Relaxed structures from a DFT study of Ti(HN(CH3)2)(N(CH3)2)(NH2) adsorbed on N/Ti-terminated TiN(100)

They can include metastable forms and reference structures, such as a clean host or a free molecule. Learned potentials proposed many of the starting structures, and made any amorphous part.

A slab (C4H15N51Ti49), relaxed in rev-vdW-DF2 with the first 48 atoms held:
119
Lattice="10.7848 0 0 -4.148 9.9552 0 0 0 25" pbc="T T F"
N 0.01 0 6
Ti 2.084 0.415 6
N 4.158 0.83 6
Ti 6.232 1.244 6
N 8.306 1.659 6
Ti -0.405 2.074 6
N 1.669 2.489 6
Ti 3.743 2.904 6
N 5.817 3.318 6
Ti 7.891 3.733 6
N -0.82 4.148 6
Ti 1.254 4.563 6
N 3.328 4.978 6
Ti 5.402 5.392 6
N 7.476 5.807 6
Ti -1.234 6.222 6
N 0.84 6.637 6
Ti 2.914 7.052 6
N 4.988 7.466 6
Ti 7.062 7.881 6
N -1.649 8.296 6
Ti 0.425 8.711 6
N 2.499 9.126 6
Ti 4.573 9.54 6
Ti 0.01 0 8.115
N 2.084 0.415 8.115
Ti 4.158 0.83 8.115
N 6.232 1.244 8.115
Ti 8.306 1.659 8.115
N -0.405 2.074 8.115
Ti 1.669 2.489 8.115
N 3.743 2.904 8.115
Ti 5.817 3.318 8.115
N 7.891 3.733 8.115
Ti -0.82 4.148 8.115
N 1.254 4.563 8.115
Ti 3.328 4.978 8.115
N 5.402 5.392 8.115
Ti 7.476 5.807 8.115
N -1.234 6.222 8.115
Ti 0.84 6.637 8.115
N 2.914 7.052 8.115
Ti 4.988 7.466 8.115
N 7.062 7.881 8.115
Ti -1.649 8.296 8.115
N 0.425 8.711 8.115
Ti 2.499 9.126 8.115
N 4.573 9.54 8.115
N 0.01 0.002 10.24
Ti 2.06 0.436 10.235
N 4.159 0.83 10.242
Ti 6.258 1.252 10.229
N 8.309 1.661 10.245
N 1.665 2.486 10.247
Ti 3.719 2.896 10.224
N 5.815 3.317 10.24
Ti 7.909 3.711 10.228
Ti 1.251 4.537 10.228
N 3.328 4.977 10.238
Ti 5.405 5.388 10.209
N 7.476 5.803 10.237
Ti -1.233 6.215 10.218
N 0.841 6.635 10.239
Ti 2.912 7.053 10.211
N 4.987 7.467 10.239
Ti 7.063 7.889 10.214
N -1.647 8.3 10.239
Ti 0.422 8.714 10.21
N 2.501 9.127 10.236
Ti 4.585 9.566 10.235
Ti -0.406 2.068 10.323
N -0.818 4.144 10.253
Ti 4.169 0.817 12.226
Ti 5.801 3.332 12.226
Ti 3.333 4.992 12.225
Ti 7.461 5.808 12.225
Ti 0.855 6.649 12.229
Ti 4.974 7.446 12.226
Ti -1.626 8.285 12.227
Ti 2.497 9.112 12.226
Ti -0.834 4.234 12.274
Ti 6.672 9.855 12.292
N 2.106 0.394 12.382
N 6.212 1.242 12.386
Ti 8.234 1.662 12.355
N -0.413 2.064 12.401
Ti 1.735 2.51 12.362
N 3.76 2.91 12.379
N 7.879 3.751 12.36
N 1.26 4.587 12.375
N 5.402 5.392 12.385
N -1.232 6.228 12.397
N 2.916 7.052 12.389
N 7.065 7.861 12.406
N 0.429 8.709 12.385
N 4.56 9.514 12.365
Ti -0.377 1.764 14.299
N 1.505 2.558 14.58
N 8.338 1.666 14.665
H 1.618 3.542 14.844
H 4.063 9.509 14.787
H 8.128 3.755 14.944
H 6.653 0.403 14.989
H 2.25 2.026 15.044
H 6.594 2.837 15.052
C 7.74 0.452 15.217
H -3.054 8.789 15.162
C 7.682 2.814 15.291
H 2.07 0.07 15.997
H 5.776 9.733 16.036
N -0.022 0.367 16.077
C -2.999 9.428 16.055
H 7.822 0.415 16.327
H 7.758 2.771 16.399
H -2.951 8.799 16.963
C -0.081 1.171 17.313
H 0.791 1.838 17.345
H 9.794 1.789 17.308
H -0.081 0.54 18.22

A slab (C4H15N51Ti49), relaxed in rev-vdW-DF2 with the first 48 atoms held:
119
Lattice="10.7848 0 0 -4.148 9.9552 0 0 0 25" pbc="T T F"
N 0.01 0 6
Ti 2.084 0.415 6
N 4.158 0.83 6
Ti 6.232 1.244 6
N 8.306 1.659 6
Ti -0.405 2.074 6
N 1.669 2.489 6
Ti 3.743 2.904 6
N 5.817 3.318 6
Ti 7.891 3.733 6
N -0.82 4.148 6
Ti 1.254 4.563 6
N 3.328 4.978 6
Ti 5.402 5.392 6
N 7.476 5.807 6
Ti -1.234 6.222 6
N 0.84 6.637 6
Ti 2.914 7.052 6
N 4.988 7.466 6
Ti 7.062 7.881 6
N -1.649 8.296 6
Ti 0.425 8.711 6
N 2.499 9.126 6
Ti 4.573 9.54 6
Ti 0.01 0 8.115
N 2.084 0.415 8.115
Ti 4.158 0.83 8.115
N 6.232 1.244 8.115
Ti 8.306 1.659 8.115
N -0.405 2.074 8.115
Ti 1.669 2.489 8.115
N 3.743 2.904 8.115
Ti 5.817 3.318 8.115
N 7.891 3.733 8.115
Ti -0.82 4.148 8.115
N 1.254 4.563 8.115
Ti 3.328 4.978 8.115
N 5.402 5.392 8.115
Ti 7.476 5.807 8.115
N -1.234 6.222 8.115
Ti 0.84 6.637 8.115
N 2.914 7.052 8.115
Ti 4.988 7.466 8.115
N 7.062 7.881 8.115
Ti -1.649 8.296 8.115
N 0.425 8.711 8.115
Ti 2.499 9.126 8.115
N 4.573 9.54 8.115
Ti 2.082 0.406 10.214
N 4.158 0.829 10.239
Ti 6.233 1.243 10.211
N 8.305 1.661 10.239
Ti -0.406 2.082 10.217
N 1.67 2.493 10.237
Ti 3.74 2.908 10.209
N 5.817 3.319 10.238
Ti 7.894 3.759 10.227
Ti 1.236 4.585 10.228
N 3.331 4.979 10.24
Ti 5.427 5.4 10.224
N 7.48 5.81 10.247
N 0.836 6.635 10.245
Ti 2.887 7.044 10.229
N 4.987 7.466 10.242
Ti 7.086 7.86 10.235
N -1.649 8.294 10.24
Ti 0.413 8.685 10.235
N 2.497 9.125 10.236
Ti 4.575 9.537 10.21
N -4.141 9.952 10.239
N -0.821 4.152 10.253
Ti -1.233 6.227 10.324
Ti 10.772 0.011 12.228
Ti 4.172 0.85 12.226
Ti 8.291 1.647 12.229
Ti 1.684 2.488 12.225
Ti 5.813 3.305 12.225
Ti 3.345 4.964 12.226
Ti 4.977 7.479 12.226
Ti 2.501 9.139 12.226
Ti -0.805 4.062 12.274
Ti -1.674 8.396 12.293
N 2.081 0.435 12.405
N 6.229 1.244 12.389
N -0.407 2.068 12.397
N 3.744 2.904 12.385
N 7.886 3.709 12.375
N 1.267 4.544 12.36
N 5.386 5.386 12.379
Ti 7.412 5.786 12.362
N -1.226 6.232 12.401
Ti 0.912 6.633 12.356
N 2.934 7.054 12.385
N 7.039 7.902 12.382
N 0.437 8.737 12.365
N 4.569 9.543 12.385
Ti -1.261 6.528 14.3
N 7.641 5.736 14.58
N 0.811 6.626 14.664
H 7.527 4.753 14.841
H 0.936 8.739 14.785
H 1.022 4.538 14.941
H 2.556 5.456 15.048
H 6.897 6.269 15.044
H 2.495 7.89 14.987
C 1.408 7.841 15.216
H -2.73 9.453 15.176
C 1.468 5.479 15.289
H 7.082 8.217 16.015
H -0.772 8.509 16.042
N -1.611 7.919 16.084
C -2.781 8.814 16.069
H 1.326 7.878 16.326
H 1.393 5.521 16.397
H -2.824 9.443 16.978
H -2.419 6.442 17.348
H -0.637 6.494 17.308
C -1.548 7.111 17.317
H -1.547 7.738 18.226

A slab (C4H15N51Ti49), relaxed in rev-vdW-DF2 with the first 48 atoms held:
119
Lattice="10.7848 0 0 -4.148 9.9552 0 0 0 25" pbc="T T F"
N 0.01 0 6
Ti 2.084 0.415 6
N 4.158 0.83 6
Ti 6.232 1.244 6
N 8.306 1.659 6
Ti -0.405 2.074 6
N 1.669 2.489 6
Ti 3.743 2.904 6
N 5.817 3.318 6
Ti 7.891 3.733 6
N -0.82 4.148 6
Ti 1.254 4.563 6
N 3.328 4.978 6
Ti 5.402 5.392 6
N 7.476 5.807 6
Ti -1.234 6.222 6
N 0.84 6.637 6
Ti 2.914 7.052 6
N 4.988 7.466 6
Ti 7.062 7.881 6
N -1.649 8.296 6
Ti 0.425 8.711 6
N 2.499 9.126 6
Ti 4.573 9.54 6
Ti 0.01 0 8.115
N 2.084 0.415 8.115
Ti 4.158 0.83 8.115
N 6.232 1.244 8.115
Ti 8.306 1.659 8.115
N -0.405 2.074 8.115
Ti 1.669 2.489 8.115
N 3.743 2.904 8.115
Ti 5.817 3.318 8.115
N 7.891 3.733 8.115
Ti -0.82 4.148 8.115
N 1.254 4.563 8.115
Ti 3.328 4.978 8.115
N 5.402 5.392 8.115
Ti 7.476 5.807 8.115
N -1.234 6.222 8.115
Ti 0.84 6.637 8.115
N 2.914 7.052 8.115
Ti 4.988 7.466 8.115
N 7.062 7.881 8.115
Ti -1.649 8.296 8.115
N 0.425 8.711 8.115
Ti 2.499 9.126 8.115
N 4.573 9.54 8.115
N 0.01 0 10.238
Ti 2.087 0.44 10.227
Ti 6.214 1.267 10.228
N 8.308 1.661 10.24
Ti -0.381 2.082 10.224
N 1.673 2.491 10.247
N 5.814 3.317 10.245
Ti 7.865 3.726 10.229
N -0.821 4.147 10.242
Ti 1.279 4.542 10.235
N 3.328 4.976 10.24
Ti 5.39 5.366 10.235
N 7.475 5.806 10.236
Ti -1.232 6.218 10.21
N 0.837 6.633 10.239
Ti 2.912 7.043 10.214
N 4.988 7.465 10.239
Ti 7.063 7.88 10.211
N -1.651 8.298 10.239
Ti 0.423 8.718 10.218
N 2.499 9.13 10.237
Ti 4.57 9.545 10.209
N 4.157 0.834 10.253
Ti 3.745 2.909 10.324
Ti 8.322 1.646 12.226
Ti -0.83 4.16 12.227
Ti 7.478 5.82 12.226
Ti 0.817 6.647 12.227
Ti 5.002 7.486 12.226
Ti -1.664 8.284 12.229
Ti 2.514 9.124 12.225
Ti -4.143 9.941 12.225
Ti 4.172 0.744 12.274
Ti 3.304 5.078 12.293
N 2.079 0.391 12.374
N 6.245 1.226 12.36
N -0.421 2.068 12.379
Ti 1.604 2.467 12.363
N 3.752 2.913 12.401
Ti 5.889 3.315 12.355
N 7.911 3.736 12.385
N 1.232 4.584 12.382
N 5.415 5.418 12.364
N -1.238 6.224 12.385
N 2.91 7.072 12.405
N 7.059 7.881 12.389
N 0.423 8.704 12.397
N 4.574 9.541 12.385
Ti 3.717 3.211 14.3
N 1.836 2.413 14.581
N 5.788 3.311 14.663
H 1.729 1.427 14.837
H 5.905 5.424 14.789
H 6.005 1.223 14.942
H 7.536 2.147 15.049
H 1.089 2.938 15.048
H 7.468 4.582 14.984
C 6.382 4.527 15.216
H 2.218 6.118 15.18
C 6.447 2.166 15.289
H 1.261 4.87 16.02
H 4.187 5.194 16.047
N 3.355 4.596 16.087
C 2.175 5.478 16.073
H 6.303 4.561 16.326
H 6.372 2.209 16.397
H 2.126 6.106 16.982
H 2.561 3.107 17.346
H 4.341 3.178 17.31
C 3.425 3.785 17.318
H 3.417 4.411 18.228
